Relaxed structures: Al2Si2TeSe

In Al2Si2TeSe, every Si atom was replaced by Ge or Sn. Each began in the structure of Al2Si2TeSe, and the atoms and the lattice relaxed within its symmetry.

Al2Ge2TeSe (P2/m), relaxed in rev-vdW-DF2 (VASP):
{"group": "P2/m", "cell": {"a": 6.887, "b": 3.992, "c": 11.871, "beta": 102.12}, "sites": [["Al", "2m", 0.2501, 0, 0.7514], ["Al", "2n", 0.2334, 0.5, 0.252], ["Ge", "2m", 0.1799, 0, 0.5393], ["Ge", "2n", 0.3191, 0.5, 0.4645], ["Se", "2n", 0.1237, 0.5, 0.8421], ["Te", "2m", 0.3656, 0, 0.1382]]}

Al2Sn2TeSe (P2/m), relaxed in rev-vdW-DF2 (VASP):
{"group": "P2/m", "cell": {"a": 7.26, "b": 4.231, "c": 12.274, "beta": 101.77}, "sites": [["Al", "2m", 0.2498, 0, 0.7758], ["Al", "2n", 0.2258, 0.5, 0.2309], ["Se", "2n", 0.1216, 0.5, 0.8545], ["Sn", "2m", 0.1835, 0, 0.5559], ["Sn", "2n", 0.3131, 0.5, 0.4517], ["Te", "2m", 0.3675, 0, 0.1321]]}

Al2Ge2TeSe (P2/m), held on the lattice of Al2Si2TeSe, relaxed in r2SCAN+rVV10 (VASP):
{"group": "P2/m", "cell": {"a": 6.735, "b": 3.903, "c": 11.844, "beta": 102.12}, "sites": [["Al", "2m", 0.2519, 0, 0.7502], ["Al", "2n", 0.2328, 0.5, 0.2529], ["Ge", "2m", 0.1805, 0, 0.5397], ["Ge", "2n", 0.3188, 0.5, 0.4636], ["Se", "2n", 0.126, 0.5, 0.8411], ["Te", "2m", 0.3632, 0, 0.1377]]}

Al2Ge2TeSe (P2/m), held on the lattice of Al2Si2TeSe, relaxed in rev-vdW-DF2 (VASP):
{"group": "P2/m", "cell": {"a": 6.759, "b": 3.919, "c": 11.829, "beta": 102.24}, "sites": [["Al", "2m", 0.253, 0, 0.7527], ["Al", "2n", 0.2322, 0.5, 0.2508], ["Ge", "2m", 0.1808, 0, 0.5405], ["Ge", "2n", 0.3184, 0.5, 0.4631], ["Se", "2n", 0.1276, 0.5, 0.8461], ["Te", "2m", 0.3611, 0, 0.1334]]}
